Relaxed point defects in S3Cd2Pb2F4Sr (C2)

Each is one defect in a periodic cell, named by the atoms that it adds and removes. Nearby atoms may have rearranged, and its site needn't be the most stable one. Unless it was free, the lattice is the bulk crystal's, which may come from another functional.

O in place of one F atom (Cd16F31OPb16S24Sr8, charge -1), loosely relaxed in r2SCAN:
96
Lattice="0 -11.5628 0 11.5542 -5.7814 -0.1787 -0.3979 0 15.0287" pbc="T T T"
S 2.877 -8.811 -0.043
Cd 10.097 -13.146 1.322
Cd 10.103 -7.358 1.343
Cd 7.206 -10.244 1.426
Cd 7.206 -4.463 1.367
Cd 4.332 -13.097 1.455
Cd 1.393 -10.18 1.502
Cd 4.266 -7.301 1.459
Cd 1.46 -4.427 1.465
S 8.737 -11.675 2.929
S 8.67 -5.916 2.92
S 2.861 -11.686 3
S 5.806 -8.743 2.959
S 2.927 -5.812 3.031
S 5.819 -3.01 2.957
S -0.062 -8.808 3.079
S 0.016 -3.024 3.071
Pb 11.172 -17.042 4.331
Pb 8.29 -14.136 4.388
Pb 11.269 -11.35 4.355
Pb 8.325 -8.415 4.42
Pb 5.416 -5.492 4.428
Pb 2.542 -2.629 4.499
Pb 5.288 -11.154 4.579
Pb 2.756 -8.612 4.705
F 9.939 -15.813 5.904
F 9.938 -12.847 5.922
F 10.015 -10.061 5.897
F 7.08 -7.147 5.946
F 9.892 -7.084 5.925
F 4.092 -12.929 6.034
F 7.102 -12.928 5.99
F 1.173 -10.003 6.05
O 4.106 -9.949 5.961
F 7.107 -9.919 5.997
F 4.172 -7.01 6.012
F 4.191 -4.241 5.996
F 7.014 -4.177 5.97
F 1.298 -1.372 6.037
F 1.373 -7.213 6.134
F 1.262 -4.192 6.058
Sr 11.354 -14.303 7.323
Sr 5.589 -14.3 7.413
Sr 2.718 -11.386 7.429
Sr 8.488 -11.408 7.366
Sr 5.557 -8.55 7.396
Sr 8.455 -5.63 7.356
Sr 2.698 -5.629 7.465
Sr -0.191 -2.733 7.486
F 9.911 -15.749 8.782
F 7.036 -12.853 8.84
F 9.864 -12.925 8.802
F 6.973 -10.044 8.848
F 9.922 -9.953 8.778
F 7.026 -7.068 8.838
F 9.858 -7.142 8.787
F 6.972 -4.255 8.845
F 4.098 -12.912 8.893
F 1.202 -10.024 8.928
F 4.145 -9.975 8.945
F 4.074 -7.153 8.886
F 1.196 -4.242 8.931
F 4.142 -4.175 8.878
F 1.248 -1.288 8.922
F 1.239 -7.062 8.951
Pb 8.622 -14.177 10.335
Pb 8.613 -8.402 10.316
Pb -0.04 -11.295 10.449
Pb 5.725 -11.294 10.377
Pb 2.841 -8.408 10.423
Pb 5.736 -5.52 10.374
Pb 2.847 -2.604 10.413
Pb -0.039 -5.501 10.47
S 11.138 -14.577 11.761
S 8.261 -11.683 11.81
S 11.129 -8.778 11.761
S 8.24 -5.911 11.804
S 5.361 -3.005 11.84
S 2.468 -11.668 11.894
S 5.354 -8.791 11.86
S 2.467 -5.891 11.896
Cd 9.722 -16.021 13.355
Cd 6.825 -13.107 13.399
Cd 9.731 -10.227 13.366
Cd 6.835 -7.35 13.417
Cd 3.949 -4.435 13.447
Cd 3.941 -10.219 13.467
Cd 1.057 -7.334 13.496
Cd 1.053 -1.541 13.493
S 11.153 -5.922 14.848
S 8.25 -14.604 14.856
S 5.383 -11.696 14.934
S 8.262 -8.834 14.892
S 5.36 -5.937 14.92
S -0.389 -5.92 15.021
S 2.505 -3.002 14.961

O in place of one F atom (Cd16F31OPb16S24Sr8, charge +1), loosely relaxed in r2SCAN:
96
Lattice="0 -11.5628 0 11.5542 -5.7814 -0.1787 -0.3979 0 15.0287" pbc="T T T"
S 5.766 -11.717 -0.055
S 8.641 -8.866 -0.132
S 5.824 -5.929 -0.077
S 2.903 -8.804 -0.004
S 0.026 -5.894 0.014
S 2.898 -3.045 -0.025
S 0.005 -0.157 0.027
Cd 9.953 -13.023 1.182
Cd 10.105 -7.418 1.299
Cd 7.172 -10.226 1.421
Cd 4.381 -7.328 1.429
Cd 7.234 -4.432 1.398
Cd 4.33 -13.151 1.469
Cd 1.519 -10.299 1.479
Cd 1.414 -4.406 1.513
S 11.227 -14.782 2.665
S 8.674 -5.998 2.945
S 8.722 -11.681 2.974
S 5.772 -8.807 3.029
S 2.965 -5.865 3.048
S 5.867 -2.997 3.025
S 2.906 -11.729 3.076
S 0.008 -2.987 3.128
O 0.29 -8.069 4.037
Pb 11.057 -5.702 4.264
Pb 8.315 -14.147 4.417
Pb 11.182 -11.38 4.424
Pb 2.623 -8.217 4.437
Pb 5.35 -11.292 4.501
Pb 8.298 -8.518 4.477
Pb 5.536 -5.515 4.509
Pb 2.532 -2.657 4.571
F 9.907 -7.121 5.896
F 10.212 -15.893 5.965
F 7.088 -12.931 5.977
F 9.907 -12.803 5.999
F 6.967 -9.983 6.015
F 9.916 -10.019 5.964
F 7.097 -7.167 5.984
F 4.178 -7.069 5.981
F 4.259 -4.293 6.044
F 7.099 -4.2 5.989
F 4.15 -12.905 6.066
F 4.071 -10.057 6.056
F 1.304 -4.177 6.129
F 1.314 -1.306 6.092
F 1.487 -7.34 6.27
Sr 11.293 -14.215 7.432
Sr 8.44 -11.396 7.44
Sr 8.52 -5.644 7.398
Sr 5.63 -14.339 7.463
Sr 5.562 -8.531 7.46
Sr 2.728 -5.636 7.538
Sr -0.177 -2.765 7.538
Sr 2.789 -11.53 7.589
F 1.132 -10.122 8.685
F 9.886 -15.709 8.827
F 9.927 -9.96 8.82
F 7.058 -7.088 8.833
F 9.909 -7.135 8.811
F 7.034 -12.87 8.877
F 9.839 -12.892 8.872
F 4.156 -10.001 8.923
F 6.959 -10.03 8.888
F 4.094 -7.166 8.922
F 7.008 -4.282 8.867
F 4.172 -4.204 8.929
F 4.13 -12.991 8.953
F 1.231 -7.057 9.02
F 1.205 -4.272 8.976
F 1.29 -1.354 8.974
Pb 8.602 -14.189 10.403
Pb -0.018 -11.306 10.432
Pb 5.743 -11.294 10.441
Pb 8.643 -8.405 10.352
Pb 5.776 -5.533 10.411
Pb 2.868 -8.388 10.496
Pb -0.043 -5.512 10.524
Pb 2.863 -2.686 10.5
S 11.168 -14.579 11.762
S 8.252 -11.677 11.848
S 11.153 -8.757 11.785
S 8.286 -5.922 11.816
S 2.485 -11.688 11.906
S 5.347 -8.793 11.89
S 2.493 -5.933 11.938
S 5.365 -3.043 11.878
Cd 9.776 -16.036 13.349
Cd 6.794 -13.107 13.41
Cd 9.746 -10.21 13.361
Cd 6.863 -7.343 13.412
Cd 3.936 -10.242 13.484
Cd 1.049 -7.358 13.529
Cd 3.962 -4.471 13.492
Cd 1.078 -1.545 13.522
S 8.238 -14.639 14.82

O in place of one F atom (Cd16F31OPb16S24Sr8, charge +3), loosely relaxed in r2SCAN:
96
Lattice="0 -11.5628 0 11.5542 -5.7814 -0.1787 -0.3979 0 15.0287" pbc="T T T"
S 5.745 -11.726 -0.052
S 8.621 -8.877 -0.118
S 5.825 -5.94 -0.078
S 2.882 -8.809 0.01
S 2.892 -3.059 -0.008
S 0.006 -5.911 0.061
Cd 9.777 -12.902 1.143
Cd 10.067 -7.408 1.305
Cd 1.569 -10.432 1.403
Cd 7.098 -10.191 1.415
Cd 4.348 -7.299 1.424
Cd 7.206 -4.436 1.401
Cd 4.321 -13.157 1.477
Cd 1.418 -4.408 1.538
S 11.2 -14.755 2.526
S 8.737 -5.911 2.945
S 8.65 -11.635 2.995
S 5.866 -2.987 3.036
S 2.899 -11.735 3.099
S 5.742 -8.767 3.051
S 2.956 -5.87 3.082
S -0.007 -2.963 3.148
O 0.345 -8.053 3.758
Pb 11.156 -5.835 4.33
Pb 8.295 -14.139 4.424
Pb 11.173 -11.287 4.422
Pb 5.373 -11.309 4.521
Pb 8.258 -8.505 4.464
Pb 2.753 -8.255 4.471
Pb 5.546 -5.492 4.512
Pb 2.58 -2.683 4.592
F 9.915 -10.002 5.944
F 9.964 -7.118 5.88
F 10.321 -15.93 5.966
F 7.074 -12.918 5.971
F 9.925 -12.809 5.971
F 6.983 -9.97 5.994
F 7.118 -7.154 5.989
F 4.189 -7.082 5.994
F 4.245 -4.284 6.044
F 7.117 -4.174 5.986
F 4.141 -12.906 6.062
F 4.083 -10.048 6.062
F 1.275 -4.199 6.118
F 1.3 -1.294 6.087
F 1.464 -7.382 6.201
Sr 11.298 -14.213 7.449
Sr 8.451 -11.401 7.437
Sr 8.54 -5.633 7.397
Sr 5.626 -14.339 7.479
Sr 5.585 -8.528 7.48
Sr 2.716 -5.655 7.53
Sr 2.794 -11.521 7.607
Sr -0.167 -2.774 7.572
F 1.143 -10.116 8.713
F 9.882 -15.7 8.841
F 9.943 -9.978 8.825
F 7.065 -7.075 8.842
F 9.912 -7.139 8.809
F 7.04 -12.871 8.884
F 9.842 -12.885 8.882
F 4.172 -10.001 8.937
F 6.976 -10.033 8.891
F 4.101 -7.159 8.934
F 7.009 -4.281 8.87
F 4.161 -4.21 8.94
F 4.136 -12.99 8.969
F 1.234 -7.049 9.02
F 1.227 -4.271 9
F 1.314 -1.371 8.99
Pb 8.634 -8.418 10.336
Pb 8.592 -14.191 10.394
Pb -0.029 -11.302 10.432
Pb 5.74 -11.294 10.437
Pb 5.771 -5.544 10.399
Pb 2.864 -8.388 10.498
Pb -0.045 -5.519 10.533
Pb 2.862 -2.686 10.503
S 11.167 -14.575 11.755
S 11.142 -8.782 11.793
S 8.29 -5.927 11.809
S 2.478 -11.692 11.922
S 8.253 -11.674 11.856
S 5.348 -8.795 11.897
S 5.368 -3.048 11.891
S 2.479 -5.94 11.963
Cd 9.769 -16.027 13.336
Cd 6.787 -13.093 13.41
Cd 9.735 -10.216 13.384
Cd 6.877 -7.339 13.409
Cd 3.933 -10.234 13.486
Cd 1.023 -7.367 13.545
Cd 3.961 -4.475 13.504
Cd 1.081 -1.581 13.516
S 8.224 -14.643 14.822
S 11.13 -5.977 14.84

O in place of one F atom (Cd16F31OPb16S24Sr8, atomic moments summing to 0.7 μB), relaxed in r2SCAN:
96
Lattice="0 -11.5628 0 11.5542 -5.7814 -0.1787 -0.3979 0 15.0287" pbc="T T T"
S 8.689 -14.616 -0.126
S 5.795 -11.72 -0.086
S 2.903 -3.052 -0.034
Cd 10.122 -13.13 1.339
Cd 4.346 -13.127 1.446
Cd 7.229 -10.257 1.409
Cd 4.329 -7.35 1.412
Cd 10.103 -7.365 1.352
Cd 7.213 -4.471 1.385
Cd 1.447 -10.247 1.46
Cd 1.429 -4.452 1.48
S 8.694 -5.909 2.942
S 2.888 -11.705 3.016
S 8.743 -11.691 2.954
S 5.821 -8.763 2.966
S 2.935 -5.922 3.047
S 5.803 -3.035 2.981
S 0.052 -8.819 3.093
S 0.026 -3.041 3.098
Pb 11.184 -17.1 4.393
Pb 8.28 -14.148 4.419
Pb 11.216 -11.301 4.368
Pb 8.32 -8.415 4.436
Pb 5.263 -11.126 4.504
Pb 5.475 -5.504 4.482
Pb 2.562 -2.623 4.539
Pb 2.646 -8.504 4.671
O 4.002 -9.844 5.837
F 9.931 -15.809 5.908
F 9.933 -12.832 5.921
F 9.988 -10.038 5.896
F 7.069 -7.123 5.945
F 9.894 -7.076 5.944
F 4.077 -12.877 6.045
F 7.102 -12.939 5.993
F 1.152 -9.967 6.042
F 7.059 -9.906 5.999
F 4.137 -6.99 6.001
F 4.19 -4.228 5.995
F 7.003 -4.183 5.982
F 1.281 -1.354 6.038
F 1.367 -7.204 6.132
F 1.25 -4.183 6.07
Sr 5.576 -14.277 7.426
Sr 11.332 -14.289 7.35
Sr 2.687 -11.36 7.433
Sr 8.465 -11.398 7.372
Sr 5.54 -8.518 7.392
Sr 8.455 -5.622 7.388
Sr 2.69 -5.604 7.491
Sr -0.195 -2.73 7.517
F 9.906 -15.744 8.793
F 9.845 -12.913 8.803
F 7.023 -12.835 8.842
F 6.962 -10.021 8.841
F 9.912 -9.953 8.779
F 7.016 -7.066 8.83
F 9.854 -7.138 8.799
F 6.967 -4.237 8.849
F 4.083 -12.889 8.892
F 1.188 -10.015 8.93
F 4.146 -9.966 8.879
F 1.236 -7.054 8.945
F 4.072 -7.135 8.886
F 1.189 -4.233 8.944
F 4.144 -4.161 8.88
F 1.251 -1.274 8.916
Pb 8.612 -14.171 10.343
Pb 8.6 -8.403 10.319
Pb 5.723 -11.283 10.371
Pb 2.842 -8.392 10.426
Pb 5.733 -5.503 10.381
Pb 2.844 -2.586 10.419
Pb -0.044 -11.289 10.465
Pb -0.05 -5.5 10.477
S 11.13 -14.583 11.76
S 8.25 -11.686 11.809
S 5.356 -8.793 11.849
S 11.132 -8.784 11.757
S 8.243 -5.907 11.797
S 2.463 -11.686 11.91
S 2.464 -5.901 11.89
S 5.362 -3.003 11.853
Cd 9.728 -16.033 13.354
Cd 6.854 -13.131 13.414
Cd 9.734 -10.238 13.358
Cd 6.845 -7.357 13.402
Cd 3.949 -4.452 13.438
Cd 3.967 -10.244 13.452
Cd 1.065 -7.358 13.483
Cd 1.06 -1.579 13.504
S 11.152 -5.945 14.846
S 8.274 -8.836 14.892
S 5.385 -5.933 14.917
S 2.496 -8.829 14.972
S -0.379 -5.94 15.023

O in place of one F atom (Cd16F31OPb16S24Sr8, charge +2, atomic moments summing to 0.7 μB), loosely relaxed in r2SCAN:
96
Lattice="0 -11.5628 0 11.5542 -5.7814 -0.1787 -0.3979 0 15.0287" pbc="T T T"
S 5.742 -11.715 -0.051
S 8.624 -8.867 -0.114
S 5.82 -5.931 -0.066
S 2.875 -8.803 0.02
S 2.887 -3.052 -0.007
S 0.003 -5.902 0.064
Cd 9.732 -12.851 1.122
Cd 10.065 -7.395 1.312
Cd 1.614 -10.473 1.394
Cd 7.102 -10.185 1.414
Cd 4.343 -7.293 1.426
Cd 7.222 -4.435 1.406
Cd 4.329 -13.16 1.474
Cd 1.412 -4.401 1.54
S 11.238 -14.719 2.458
S 8.644 -11.626 3.02
S 8.736 -5.907 2.969
S 5.868 -2.986 3.046
S 2.912 -11.747 3.117
S 5.738 -8.767 3.057
S 2.952 -5.868 3.095
S -0.007 -2.957 3.163
O 0.323 -8.07 3.765
Pb 11.165 -5.85 4.339
Pb 8.289 -14.134 4.429
Pb 11.169 -11.278 4.432
Pb 5.385 -11.306 4.526
Pb 8.264 -8.495 4.458
Pb 2.765 -8.251 4.472
Pb 5.554 -5.495 4.506
Pb 2.591 -2.697 4.597
F 9.971 -7.12 5.883
F 10.322 -15.928 5.963
F 7.08 -12.923 5.977
F 9.928 -12.808 5.976
F 6.984 -9.97 6.001
F 9.917 -10 5.955
F 7.12 -7.153 5.991
F 4.194 -7.087 5.994
F 4.254 -4.293 6.043
F 7.121 -4.176 5.986
F 4.146 -12.91 6.068
F 4.084 -10.047 6.062
F 1.282 -4.198 6.123
F 1.308 -1.306 6.087
F 1.462 -7.387 6.196
Sr 8.449 -11.4 7.445
Sr 8.542 -5.635 7.401
Sr 5.628 -14.344 7.485
Sr 11.297 -14.218 7.455
Sr 5.592 -8.528 7.489
Sr 2.719 -5.662 7.534
Sr 2.797 -11.524 7.612
Sr -0.167 -2.777 7.582
F 1.144 -10.119 8.707
F 9.888 -15.708 8.832
F 9.929 -9.969 8.82
F 7.075 -7.079 8.835
F 9.91 -7.14 8.808
F 7.035 -12.868 8.874
F 9.833 -12.894 8.871
F 4.17 -10 8.928
F 6.975 -10.034 8.892
F 4.098 -7.168 8.925
F 7.011 -4.288 8.863
F 4.161 -4.216 8.919
F 4.136 -12.993 8.962
F 1.242 -7.063 9.001
F 1.215 -4.288 8.979
F 1.298 -1.356 8.974
Pb 8.594 -14.189 10.404
Pb -0.015 -11.304 10.446
Pb 5.747 -11.294 10.448
Pb 8.644 -8.406 10.356
Pb 5.776 -5.539 10.409
Pb 2.868 -8.388 10.504
Pb -0.045 -5.524 10.533
Pb 2.866 -2.697 10.501
S 11.157 -14.574 11.761
S 11.144 -8.786 11.781
S 8.275 -5.921 11.818
S 2.482 -11.693 11.905
S 8.25 -11.682 11.86
S 5.339 -8.793 11.894
S 5.353 -3.057 11.878
S 2.47 -5.946 11.958
Cd 9.759 -16.023 13.337
Cd 6.763 -13.106 13.396
Cd 9.737 -10.212 13.373
Cd 6.856 -7.343 13.413
Cd 3.916 -10.232 13.481
Cd 1.019 -7.36 13.541
Cd 3.951 -4.482 13.495
Cd 1.079 -1.576 13.498
S 8.218 -14.631 14.824
S 11.134 -5.97 14.843
